Relaxed structures: CdPtRh2O6

One point defect at a time was put into CdPtRh2O6: Rh vacancy; Pt-on-Rh antisite. The perfect cell has 30 atoms. Its lattice was held, and the atoms relaxed.

CdPtRh2O6 (Cmmm), relaxed in r2SCAN:
{"group": "Cmmm", "cell": {"a": 7.155, "b": 10.275, "c": 3.11}, "sites": [["Cd", "2a", 0, 0, 0], ["O", "4j", 0, 0.1678, 0.5], ["O", "8p", 0.1987, 0.3689, 0], ["Pt", "2b", 0, 0.5, 0], ["Rh", "4f", 0.25, 0.25, 0.5]]}

CdPtRh2O6 (Cmmm), relaxed in PBEsol:
{"group": "Cmmm", "cell": {"a": 7.126, "b": 10.25, "c": 3.09}, "sites": [["Cd", "2a", 0, 0, 0], ["O", "4j", 0, 0.1701, 0.5], ["O", "8p", 0.2008, 0.3696, 0], ["Pt", "2b", 0, 0.5, 0], ["Rh", "4f", 0.25, 0.25, 0.5]]}

CdPtRh2O6 (Cmmm), relaxed in r2SCAN+D3(BJ)-ATM:
{"group": "Cmmm", "cell": {"a": 7.145, "b": 10.259, "c": 3.103}, "sites": [["Cd", "2a", 0, 0, 0], ["O", "4j", 0, 0.168, 0.5], ["O", "8p", 0.1992, 0.3691, 0], ["Pt", "2b", 0, 0.5, 0], ["Rh", "4f", 0.25, 0.25, 0.5]]}

A neutral Rh vacancy in CdPtRh2O6 (Cmmm), 30-atom cell, relaxed in r2SCAN:
{"group": "P-1", "cell": {"a": 6.99, "b": 6.99, "c": 7.802, "alpha": 106.98, "beta": 106.98, "gamma": 94.6}, "sites": [["Cd", "1a", 0, 0, 0], ["Cd", "2i", 0.3331, 0.3343, 0.3406], ["O", "2i", 0.0122, 0.3153, 0.1771], ["O", "2i", 0.0491, 0.802, 0.2193], ["O", "2i", 0.0923, 0.3659, 0.5424], ["O", "2i", 0.2326, 0.9711, 0.8], ["O", "2i", 0.3321, 0.6687, 0.5096], ["O", "2i", 0.3409, 0.0034, 0.1698], ["O", "2i", 0.3604, 0.1037, 0.5326], ["O", "2i", 0.3652, 0.5743, 0.1824], ["O", "2i", 0.4115, 0.7037, 0.8857], ["Pt", "1e", 0.5, 0.5, 0], ["Pt", "2i", 0.1554, 0.1607, 0.6631], ["Rh", "1d", 0.5, 0, 0], ["Rh", "2i", 0.1595, 0.6704, 0.6733], ["Rh", "2i", 0.3321, 0.8289, 0.3318]]}

A neutral Rh vacancy in CdPtRh2O6 (Cmmm), 30-atom cell, relaxed in PBEsol:
{"group": "P-1", "cell": {"a": 6.965, "b": 6.965, "c": 7.767, "alpha": 107.02, "beta": 107.02, "gamma": 94.75}, "sites": [["Cd", "1a", 0, 0, 0], ["Cd", "2i", 0.3329, 0.3345, 0.341], ["O", "2i", 0.0116, 0.317, 0.1767], ["O", "2i", 0.0486, 0.8013, 0.2178], ["O", "2i", 0.0952, 0.366, 0.5408], ["O", "2i", 0.2305, 0.9716, 0.8023], ["O", "2i", 0.331, 0.6713, 0.5101], ["O", "2i", 0.3432, 0.0022, 0.1709], ["O", "2i", 0.3602, 0.1045, 0.5321], ["O", "2i", 0.3643, 0.5733, 0.1826], ["O", "2i", 0.4119, 0.7038, 0.8854], ["Pt", "1e", 0.5, 0.5, 0], ["Pt", "2i", 0.1555, 0.1608, 0.6634], ["Rh", "1d", 0.5, 0, 0], ["Rh", "2i", 0.1594, 0.6704, 0.6732], ["Rh", "2i", 0.3325, 0.8292, 0.3322]]}

A neutral Rh vacancy in CdPtRh2O6 (Cmmm), 30-atom cell, relaxed in r2SCAN+D3(BJ)-ATM:
{"group": "P-1", "cell": {"a": 6.978, "b": 6.978, "c": 7.79, "alpha": 107.01, "beta": 107.01, "gamma": 94.62}, "sites": [["Cd", "1a", 0, 0, 0], ["Cd", "2i", 0.3331, 0.3342, 0.3404], ["O", "2i", 0.0118, 0.3165, 0.1765], ["O", "2i", 0.0485, 0.8008, 0.2184], ["O", "2i", 0.0931, 0.3658, 0.5419], ["O", "2i", 0.2319, 0.9712, 0.8006], ["O", "2i", 0.3318, 0.6689, 0.5096], ["O", "2i", 0.341, 0.0032, 0.1699], ["O", "2i", 0.3604, 0.1038, 0.5325], ["O", "2i", 0.364, 0.5735, 0.1817], ["O", "2i", 0.412, 0.7036, 0.8853], ["Pt", "1e", 0.5, 0.5, 0], ["Pt", "2i", 0.1556, 0.1609, 0.6633], ["Rh", "1d", 0.5, 0, 0], ["Rh", "2i", 0.1594, 0.6703, 0.6734], ["Rh", "2i", 0.3319, 0.8286, 0.3317]]}

A neutral Pt-on-Rh antisite in CdPtRh2O6 (Cmmm), 30-atom cell, relaxed in r2SCAN:
30
Lattice="3.5776 -5.1373 3.1098 3.5776 5.1373 3.1098 -7.1551 0 3.1098" pbc="T T T"
Cd 0 0 0
Rh 1.789 -2.569 1.555
O -0.011 1.682 1.555
Pt 1.789 2.569 1.555
O 1.4 -3.774 3.106
O -2.118 -1.325 3.112
O 2.134 -1.335 3.112
Pt -3.57 -0.004 3.126
Cd 0.003 -0.01 3.113
Pt 3.578 0 3.11
O 2.11 1.323 3.11
O -2.161 1.356 3.117
O 1.468 3.822 3.106
O -3.579 -3.384 4.663
Rh -1.79 -2.571 4.657
Rh 1.77 -2.57 4.663
O -0.003 -1.743 4.655
O 0.003 1.743 4.675
Rh -1.77 2.57 4.667
Rh 1.79 2.571 4.673
O 3.579 3.384 4.666
O -1.468 -3.822 6.223
O 2.161 -1.356 6.212
O -2.11 -1.323 6.219
Cd -0.003 0.01 6.216
Pt 3.57 0.004 6.204
O -2.134 1.335 6.217
O 2.118 1.325 6.218
O -1.4 3.774 6.223
O 0.011 -1.682 7.775

A neutral Pt-on-Rh antisite in CdPtRh2O6 (Cmmm), 30-atom cell, relaxed in PBEsol:
30
Lattice="3.5629 -5.125 3.0903 3.5629 5.125 3.0903 -7.1258 0 3.0903" pbc="T T T"
Cd 0 0 0
Rh 1.781 -2.563 1.545
O -0.014 1.692 1.546
Pt 1.781 2.563 1.545
O 1.412 -3.776 3.087
O -2.102 -1.318 3.092
O 2.121 -1.33 3.092
Pt -3.557 -0.004 3.103
Cd -0.002 -0.01 3.096
Pt 3.563 0 3.09
O -2.136 1.343 3.096
O 2.095 1.314 3.096
O 1.47 3.818 3.092
O -3.564 -3.362 4.63
Rh -1.782 -2.564 4.626
Rh 1.766 -2.566 4.634
O -0.003 -1.758 4.625
O 0.003 1.758 4.646
Rh -1.766 2.566 4.637
Rh 1.782 2.564 4.645
O 3.564 3.362 4.641
O -1.47 -3.818 6.179
O -2.095 -1.314 6.175
O 2.136 -1.343 6.175
Cd 0.002 0.01 6.175
Pt 3.557 0.004 6.168
O -2.121 1.33 6.179
O 2.102 1.318 6.179
O -1.412 3.776 6.184
O 0.014 -1.692 7.725

A neutral Pt-on-Rh antisite in CdPtRh2O6 (Cmmm), 30-atom cell, relaxed in r2SCAN+D3(BJ)-ATM:
30
Lattice="3.5725 -5.1293 3.1026 3.5725 5.1293 3.1026 -7.145 0 3.1026" pbc="T T T"
Cd 0 0 0
Rh 1.786 -2.565 1.551
O -0.011 1.68 1.551
Pt 1.786 2.565 1.551
O 1.4 -3.77 3.099
O -2.112 -1.321 3.105
O 2.127 -1.33 3.105
Pt -3.565 -0.004 3.118
Cd 0.004 -0.011 3.107
Pt 3.573 0 3.103
O 2.105 1.319 3.104
O -2.156 1.352 3.11
O 1.468 3.818 3.1
Rh -1.787 -2.567 4.646
O -0.003 -1.741 4.645
O -3.574 -3.379 4.653
Rh 1.768 -2.566 4.652
O 0.003 1.741 4.663
Rh -1.768 2.566 4.656
Rh 1.787 2.567 4.662
O 3.574 3.379 4.655
O -1.468 -3.818 6.208
O 2.156 -1.352 6.198
O -2.105 -1.319 6.204
Cd -0.004 0.011 6.201
Pt 3.565 0.004 6.189
O -2.127 1.33 6.203
O 2.112 1.321 6.203
O -1.4 3.77 6.209
O 0.011 -1.68 7.757
